Relaxed structures: amorphous Hf65Si35 oxynitride with 43% N

A learned potential made each cell by melting and quenching, and DFT then relaxed it at 0 K.

A cell of the glass, with its volume free (Hf24N26O35Si13), relaxed in r2SCAN+rVV10:
98
Lattice="10.6378 0 0 0 10.6378 0 0 0 10.6378" pbc="T T T"
Hf 8.138 8.276 0.362
O 9.813 9.407 0.531
O 3.648 0.848 0.587
Hf 3.048 9.119 0.715
Hf 5.954 0.049 0.932
O 8.538 5.206 0.862
Hf 6.456 5.329 0.952
Hf 0.38 7.254 0.95
O 1.075 0.471 1.237
N 10.29 3.006 1.248
O 3.431 7.216 1.324
N 1.057 5.396 1.439
Hf 3.181 5.222 1.715
N 4.765 9.325 1.729
O 7.665 9.999 1.724
Si 1.015 3.744 1.947
O 7.075 3.678 1.961
N 6.882 7.262 1.957
N 2.571 3.195 2.077
O 9.41 7.469 2.097
N 1.341 8.679 2.143
Hf 9.004 4.084 2.44
N 5.729 1.428 2.511
N 5.058 5.277 2.5
Si 1.186 10.289 2.667
Hf 3.675 1.662 2.754
Hf 4.965 7.609 2.786
O 8.41 2.093 3.112
Si 6.765 2.546 3.136
Si 8.142 7.221 3.088
Hf 8.49 0.028 3.418
N 2.654 0.06 3.442
O 0.421 3.978 3.594
N 10.538 10.539 3.812
O 2.794 5.403 3.887
O 8.336 5.787 3.895
O 0.259 6.512 4.017
O 8.332 8.525 4.088
Si 1.234 5.295 4.323
Hf 0.114 8.407 4.446
Hf 4.785 4.521 4.511
N 4.664 8.813 4.529
O 3.845 2.487 4.626
N 6.537 3.394 4.577
Si 3.179 9.693 4.776
N 5.611 6.332 5.025
O 1.962 8.572 4.985
N 7.76 0.478 5.231
Hf 0.208 1.535 5.578
Si 5.322 7.825 5.757
O 1.373 5.287 5.944
N 9.577 3.037 5.979
Hf 7.706 5.937 5.984
Hf 7.628 2.45 6.124
O 9.768 8.49 6.205
N 3.083 10.595 6.202
O 4.076 4.339 6.545
Hf 3.434 1.926 6.58
Hf 7.966 9.611 6.577
N 1.518 2.571 6.655
N 6.836 7.808 6.719
O 4.18 7.981 7.004
O 10.352 0.347 7.055
O 5.628 2.044 7.236
Hf 0.242 4.16 7.246
N 7.216 4.45 7.217
Hf 3 6.046 7.213
N 9.449 5.965 7.396
O 1.662 7.646 7.578
O 6.08 10.003 7.66
N 7.97 1.147 7.918
Hf 2.761 9.382 7.98
Hf 10.353 7.739 8.103
Hf 5.508 4.185 8.224
Si 6.334 0.88 8.261
Si 9.42 0.454 8.398
O 4.776 6.057 8.404
N 1.882 5.011 8.494
O 9.037 9.447 8.489
O 3.18 0.659 8.582
Hf 5.756 8.023 8.684
O 3.783 2.916 8.928
O 9.868 3.692 9.169
Hf 8.518 5.327 9.238
O 4.022 8.763 9.483
Si 2.619 3.992 9.557
Si 4.025 1.4 9.73
N 1.392 9.295 9.731
N 10.246 1.034 9.752
N 5.69 1.203 9.763
O 7.003 6.779 9.834
O 6.656 4.265 9.856
N 9.687 7.021 9.927
O 1.564 2.875 10.083
O 6.66 9.253 10.091
Si 10.584 2.642 10.253
O 3.718 4.706 10.519
Si 0.346 10.339 10.589

A cell of the glass, with its volume free (Hf24N26O35Si13), relaxed in r2SCAN+rVV10:
98
Lattice="10.6051 0 0 0 10.6051 0 0 0 10.6051" pbc="T T T"
Hf 9.41 6.301 0.225
Hf 7.255 3.439 0.338
Hf 10.385 0.879 0.618
O 9.241 2.648 0.572
O 0.463 7.435 0.572
Si 6.997 10.364 0.623
O 6.119 1.108 0.974
Hf 1.938 6.207 1.005
O 8.538 10.434 1.17
Hf 2.016 2.977 1.262
N 5.997 9.114 1.267
Hf 4.516 0.027 1.647
O 6.116 5 1.581
O 8.618 4.978 1.583
O 3.85 6.365 1.634
O 2.653 9.432 1.591
O 8.621 7.533 1.757
O 3.471 1.769 1.944
N 0.883 4.747 2.152
O 0.438 1.968 2.269
O 7.522 2.728 2.261
O 0.148 9.686 2.274
Si 4.718 5.25 2.372
Hf 9.604 3.431 2.546
Si 1.535 8.973 2.731
O 3.847 3.99 2.83
Hf 7.424 6.219 2.77
O 1.636 7.353 2.826
Hf 8.815 9.29 2.938
Si 7.32 1.862 3.627
O 4.064 0.183 3.714
O 5.453 5.991 3.717
N 7.49 0.158 3.779
Hf 4.123 2.26 3.975
O 7.62 7.969 4.081
Hf 1.227 5.651 4.159
O 4.49 8.279 4.154
O 2.026 9.536 4.191
N 8.824 2.462 4.309
N 8.284 5.226 4.26
N 6.044 2.601 4.511
Si 4.451 6.8 4.8
O 9.789 9.667 4.803
Si 3.763 9.585 4.889
N 3.098 5.831 4.955
O 0.682 3.963 5.137
N 0.104 7.061 5.134
Hf 8.759 6.788 5.525
Hf 6.865 9.716 5.464
Hf 9.467 0.994 5.561
N 3.057 2.833 5.634
Hf 7.657 3.76 5.68
O 5.024 10.184 5.813
Hf 0.87 8.774 5.923
Si 1.375 2.835 6.145
N 0.723 1.247 6.225
O 2.989 8.786 6.161
Hf 4.032 4.478 6.342
O 5.059 6.639 6.345
O 7.736 8.222 6.587
N 7.871 0.232 6.941
N 8.893 2.652 7.018
N 8.383 5.407 7.01
N 5.93 3.922 7.124
O 1.498 7.415 7.447
O 10.327 9.235 7.565
Hf 3.468 7.438 7.785
O 2.67 0.229 7.913
N 1.046 3.288 7.858
N 3.111 5.116 8.033
Si 8.284 1.473 8.099
O 4.926 1.436 8.171
O 4.725 9.162 8.178
Hf 9.491 4.282 8.277
Hf 8.281 9.126 8.296
Hf 0.961 1.067 8.443
Hf 6.685 5.69 8.403
Si 4.131 0.083 8.547
Si 5.809 2.779 8.468
Si 1.669 4.531 8.893
O 6.928 7.651 8.881
O 9.498 0.764 9.025
Hf 0.623 8.06 9.143
N 7.269 2.256 9.158
N 0.322 5.512 9.336
N 4.868 6.44 9.352
O 9.254 7.863 9.532
Si 4.1 4.953 9.557
O 6.992 10.03 9.631
N 5.363 3.84 9.735
N 8.106 4.99 9.68
N 2.735 7.926 9.816
Hf 5.379 8.358 9.996
N 0.941 10.007 10.02
N 3.933 10.366 10.241
N 1.258 2.015 10.301
N 2.652 4.515 10.409
Si 2.481 9.487 10.491

A cell of the glass, with its volume free (Hf25N28O36Si14), relaxed in r2SCAN+rVV10:
103
Lattice="10.8252 0 0 0 10.8252 0 0 0 10.8252" pbc="T T T"
N 6.281 0.254 0.086
Hf 0.279 0.843 0.052
N 2.515 4.311 0.203
O 7.798 8.265 0.262
Hf 0.966 5.689 0.378
O 4.874 5.854 0.528
O 4.967 3.254 0.793
Si 3.967 4.607 0.985
Si 9.058 7.543 0.959
O 2.124 7.217 1.117
N 9.12 10.694 1.142
Hf 8.899 4.116 1.258
N 10.132 2.4 1.376
N 7.489 2.334 1.57
O 8.559 6.136 1.591
O 5.793 8.066 1.831
O 0.927 10.533 1.77
Si 8.822 1.378 1.895
O 0.191 5.287 2.168
O 9.711 8.099 2.373
Hf 5.856 2.879 2.583
O 3.697 4.467 2.615
N 1.71 2.183 2.736
N 4.165 10.132 2.71
Hf 10.068 10.02 2.88
O 6.34 4.696 3.001
Si 4.859 8.583 3.039
Hf 2.279 0.287 3.07
Si 2.875 3.216 3.397
O 4.024 7.168 3.441
N 4.147 2.051 3.516
Hf 10.696 2.827 3.503
Hf 9.777 6.207 3.511
N 9.276 1.103 3.58
N 9.115 4.209 3.603
Si 4.772 0.5 3.847
O 6.362 0.921 3.769
O 7.822 6.958 4.087
Hf 5.912 6.059 4.27
O 0.859 10.36 4.329
O 8.544 9.465 4.355
N 2.048 4.169 4.541
N 5.811 8.656 4.499
N 0.682 7.288 4.589
Hf 2.637 6.221 4.674
Si 7.43 8.357 4.821
O 3.804 0.049 5.1
Hf 7.864 0.499 5.13
O 10.608 2.879 5.537
O 4.377 5.549 5.511
Hf 8.708 3.973 5.735
O 9.721 5.769 5.695
O 3.03 8.355 5.72
O 6.911 5.039 5.764
Hf 1.259 9.098 5.803
Si 0.181 6.641 6.12
O 8.159 2.068 6.245
O 6.149 0.193 6.333
Hf 4.673 9.484 6.397
Hf 1.6 3.428 6.466
N 7.628 8.273 6.53
N 1.624 5.899 6.654
O 9.223 10.508 6.689
N 10.552 8.052 6.989
N 3.517 2.893 7.071
O 5.206 7.551 7.078
Si 9.061 8.913 7.128
O 1.152 1.447 7.202
Hf 5.167 1.839 7.389
Hf 5.271 5.274 7.395
O 1.36 9.838 7.728
N 9.403 3.802 7.801
N 3.772 10.728 7.814
Hf 9.568 1.436 7.941
Si 6.594 7.904 7.924
Si 2.151 0.446 8.09
N 6.34 3.595 8.173
Si 2.154 5.776 8.307
N 1.322 4.201 8.52
N 3.719 5.238 8.602
O 8.843 8.707 8.725
N 6.744 6.456 8.806
Hf 7.867 4.754 8.947
N 6.205 9.186 8.991
O 7.897 1.287 9.058
Si 10.564 3.901 9.061
Hf 0.134 8.722 9.148
Hf 3.161 3.27 9.301
N 4.702 1.764 9.368
N 1.699 7.043 9.355
N 10.138 10.684 9.411
O 10.573 2.328 9.514
O 2.077 1.138 9.619
Hf 4.735 10.444 9.805
Hf 7.989 10.21 10.125
Hf 6.463 2.237 10.309
N 9.982 4.853 10.313
O 1.634 9.425 10.385
O 4.039 8.488 10.471
Si 2.456 8.033 10.594
O 7.395 4.119 10.705
Hf 5.832 7.467 10.766
O 10.304 7.556 10.763

A cell of the glass, with its volume free (Hf24N26O35Si13), relaxed in r2SCAN+rVV10:
98
Lattice="10.6745 0 0 0 10.6745 0 0 0 10.6745" pbc="T T T"
Hf 5.108 4.154 0.071
Hf 1.795 5.508 0.054
O 2.975 3.719 0.175
N 7.516 7.105 0.301
Hf 9.397 6.375 0.416
Hf 0.921 8.59 0.834
O 6.777 4.49 1.138
O 6.824 10.598 1.054
Si 0.024 1.304 1.178
O 2.527 7.277 1.197
O 3.51 10.462 1.169
N 5.22 8.136 1.269
N 0.479 4.996 1.352
N 9.223 2.037 1.498
O 4.974 2.645 1.54
Hf 3.078 1.853 1.613
N 10.408 10.261 1.574
Hf 6.687 6.396 1.988
Si 3.948 7.311 2.023
O 10.444 7.523 2.016
O 4.618 5.822 2.192
Hf 8.248 3.614 2.305
O 8.68 5.762 2.304
Hf 5.141 9.896 2.493
Hf 8.279 0.449 2.599
N 1.167 1.455 2.599
O 3.127 3.501 2.945
Si 0.53 10.53 3.101
O 7.178 2.073 3.176
Hf 10.667 5.776 3.152
N 4.144 0.912 3.386
O 3.808 8.331 3.351
Hf 5.274 3.066 3.546
O 1.384 9.252 3.632
N 6.811 10.043 3.648
O 2.186 6.118 3.736
N 9.736 3.943 3.781
O 6.567 7.377 3.809
N 6.818 4.497 4.022
Si 2.772 4.579 4.11
N 9.968 0.351 4.185
Hf 0.271 2.414 4.467
O 8.791 8.448 4.646
Si 7.202 8.713 4.558
O 4.308 4.716 4.668
Si 3.794 0.988 5.025
Hf 2.422 7.829 4.985
N 1.558 3.951 5.082
O 0.078 6.735 5.144
Hf 5.866 5.996 5.191
O 2.092 1.167 5.373
Hf 8.462 4.131 5.423
O 4.689 2.296 5.457
O 4.137 7.083 5.662
Hf 9.999 9.58 5.684
O 8.086 6.155 5.804
O 9.541 2.386 5.935
O 6.526 8.645 6.027
Si 9.608 6.513 6.343
N 3.887 10.462 6.305
N 1.33 9.295 6.434
Si 2.213 0.033 6.624
O 7.187 3.21 6.621
Hf 1.474 4.792 6.97
N 9.952 4.977 7.048
O 5.641 5.172 7.036
N 8.893 10.475 7.081
N 2.096 6.68 7.297
O 9.829 7.811 7.301
Hf 5.278 3.106 7.356
Hf 5.637 9.781 7.396
O 6.176 1.073 7.472
Hf 8.225 1.71 7.494
N 3.268 3.845 7.697
Hf 4.106 6.207 7.848
O 1.635 0.914 7.967
O 4.911 7.992 8.089
Hf 0.964 8.105 8.303
O 9.448 2.742 8.613
Si 9.909 4.272 8.666
Si 8.809 9.928 8.69
N 0.914 4.327 9.043
N 7.38 9.1 9.091
Hf 2.273 2.763 9.167
O 5.801 3.164 9.251
N 10.389 9.735 9.281
Si 1.001 0.133 9.398
O 8.061 0.705 9.469
N 5.187 10.039 9.64
O 8.984 5.067 9.695
N 2.24 9.595 9.659
N 4.559 5.988 9.855
O 3.578 1.403 10.014
Hf 5.836 7.764 10.004
N 0.5 7.138 10.09
Si 6.801 10.441 10.085
Si 3.659 10.448 10.194
N 0.965 1.462 10.456

A cell of the glass, with its volume free (Hf26N28O36Si13), relaxed in r2SCAN+rVV10:
103
Lattice="10.8404 0 0 0 10.8404 0 0 0 10.8404" pbc="T T T"
O 8.83 9.581 0.06
O 5.533 6.724 0.183
O 8.073 7.296 0.214
O 2.601 1.424 0.565
O 10.839 5.827 0.732
Hf 9.63 0.399 0.846
O 8.789 3.788 0.933
Hf 3.847 5.284 0.925
O 6.251 9.205 0.921
Si 6.649 7.596 0.975
N 4.927 3.381 1.291
O 2.921 8.78 1.322
Hf 1.837 10.418 1.325
O 7.435 0.831 1.381
Hf 9.822 8.086 1.435
Hf 7.069 2.845 1.455
Hf 0.09 3.933 1.539
O 2.223 3.964 1.701
N 10.805 9.834 2.023
N 10.386 1.763 2.238
Hf 3.323 2.246 2.219
O 3.999 6.582 2.366
O 6.652 7.159 2.507
Si 3.628 8.12 2.616
O 8.277 9.179 2.849
Hf 6.443 10.391 2.893
N 2.211 0.479 3.141
O 10.375 7.149 3.068
O 4.774 9.228 3.101
N 4.966 1.051 3.377
N 7.941 2.655 3.387
Si 9.658 2.554 3.559
N 10.368 4.158 3.581
O 6.592 4.906 3.62
Hf 0.089 10.792 3.933
Si 6.535 6.507 3.981
O 2.765 8.257 4
O 3.604 3.235 4.13
O 2.172 5.44 4.234
Hf 0.217 5.947 4.435
Si 7.155 3.636 4.506
Si 8.312 8.869 4.516
Hf 3.433 10.242 4.552
Si 4.721 2.067 4.713
O 5.188 6.759 4.833
N 7.862 7.181 4.899
N 10.131 1.63 5.001
N 6.936 9.87 4.966
Si 2.632 4.156 5.135
N 9.83 9.329 5.122
N 5.98 2.83 5.439
N 1.452 10.374 5.525
O 1.401 3.18 5.582
Hf 3.389 6.917 5.713
N 3.705 1.237 5.822
N 8.051 4.24 5.8
O 1.302 7.243 5.905
Hf 9.887 3.262 6.274
N 10.339 5.301 6.329
Hf 1.587 1.344 6.376
N 4.109 9.047 6.378
N 3.31 4.851 6.466
Hf 8.156 6.143 6.649
Hf 0.42 8.896 6.559
Hf 6.19 9.415 6.872
Hf 6.693 3.38 7.332
Si 4.231 1.267 7.438
O 9.774 7.354 7.617
O 5.503 0.323 7.658
N 8.54 2.557 7.708
O 6.482 5.338 7.665
O 0.263 1.903 7.828
O 4.808 2.709 7.938
Si 10.485 5.863 7.898
N 3.768 6.928 7.896
O 7.19 7.679 7.874
Si 3.584 8.66 8.038
Hf 9.1 0.623 8.124
O 2.755 1.064 8.141
N 10.297 9.767 8.287
Hf 2.891 5.094 8.425
N 1.988 9.083 8.352
N 7.617 10.124 8.492
O 9.166 5.182 8.669
N 0.972 5.771 8.843
Hf 5.539 6.722 8.932
N 5.018 8.878 9.017
Hf 8.806 8.511 9.152
Si 0.74 9.451 9.415
O 2.792 3.352 9.557
Hf 1.444 1.865 9.693
Hf 8.882 3.424 9.742
O 4.579 5.004 9.672
O 9.143 1.34 9.946
N 6.873 3.176 9.97
Hf 6.109 10.281 9.977
Hf 4.869 2.866 10.07
O 4.937 0.903 10.332
N 0.716 0.008 10.411
O 0.115 3.15 10.443
Si 0.91 6.521 10.387
N 0.156 8.072 10.366
O 2.483 6.297 10.752

A cell of the glass, with its volume free (Hf24N26O35Si13), relaxed in r2SCAN+rVV10:
98
Lattice="10.7492 0 0 0 10.7492 0 0 0 10.7492" pbc="T T T"
Hf 10.666 4.038 0.046
Hf 2.848 8.931 0.004
Hf 0.631 0.374 0.082
N 8.971 5.843 0.147
N 0.909 2.334 0.549
O 9.531 -0.001 0.596
N 4.805 9.598 0.741
O 2.73 0.192 0.87
O 6.357 5.829 0.876
Si 3.16 6.082 0.883
Hf 5.88 7.808 0.907
O 1.016 9.128 0.9
O 6.631 3.397 1.433
Si 6.38 1.752 1.48
O 4.036 4.909 1.534
Si 4.088 0.025 1.77
Si 8.634 6.48 1.763
N 7.882 8.071 1.834
N 2.721 7.415 1.867
Hf 8.591 10.074 2.146
O 7.813 1.351 2.153
Si 0.939 2.592 2.238
N 10.269 3.649 2.309
N 5.161 1.146 2.446
O 10.145 6.723 2.401
O 2.209 3.504 2.711
Hf 5.692 4.992 2.739
Hf 0.892 8.026 2.68
N 7.928 5.444 2.937
N 5.383 7.096 2.869
Hf 8.459 3.201 3.134
O 10.184 9.52 3.216
O 3.701 10.086 3.225
N 1.067 1.236 3.355
Hf 3.668 7.449 3.931
O 6.449 3.433 4.049
Hf 6.947 7.939 3.951
N 7.46 9.932 3.973
N 1.221 6.312 4.223
Hf 5.539 0.188 4.334
O 9.218 1.616 4.332
O 4.054 5.345 4.332
O 1.932 8.746 4.337
Hf 2.085 4.433 4.387
Hf 9.693 5.855 4.398
Hf 2.292 0.008 4.661
Si 0.042 1.66 4.653
N 8.669 7.533 4.945
O 8.807 4.097 5.042
N 5.166 8.813 4.972
Hf 9.292 9.433 5.103
O 0.497 3.152 5.189
N 3.907 1.124 5.285
O 0.532 0.563 5.806
O 6.733 1.21 5.884
Hf 7.132 3.304 5.991
O 3.316 7.065 6.08
N 2.841 3.692 6.17
O 6.509 5.296 6.316
N 10.537 5.765 6.342
Hf 1.214 7.194 6.295
O 0.083 8.792 6.362
Si 3.781 2.3 6.505
Hf 4.284 5.093 6.543
O 2.754 9.844 6.736
O 5.197 3.15 6.808
Hf 4.529 8.678 6.848
N 8.748 10.326 6.851
Hf 10.446 3.941 6.969
Si 7.296 0.267 7.104
N 8.6 3.104 7.513
O 6.02 10.058 7.508
Si 6.744 6.115 7.733
N 5.315 7.056 7.8
Hf 10.556 10.154 7.844
O 3.384 1.443 7.898
O 8.186 6.762 7.964
Si 2.864 10.681 8.174
O 1.511 6.914 8.327
N 3.446 5.131 8.494
O 7.427 1.017 8.617
Si 8.755 2.062 8.824
N 0.573 4.297 8.826
O 10.117 1.159 8.916
O 4.018 9.705 8.931
Si 1.836 5.438 8.985
N 6.188 5.146 9.058
Si 4.68 6.093 9.13
N 1.573 10.334 9.146
O 10.018 8.883 9.21
Hf 8.657 7.636 9.657
Hf 5.923 10.319 9.668
N 6.964 8.673 10.024
O 8.814 3.026 10.193
N 4.11 7.013 10.46
Hf 7.344 4.517 10.56
O 6.164 1.249 10.728
O 1.817 5.514 10.737
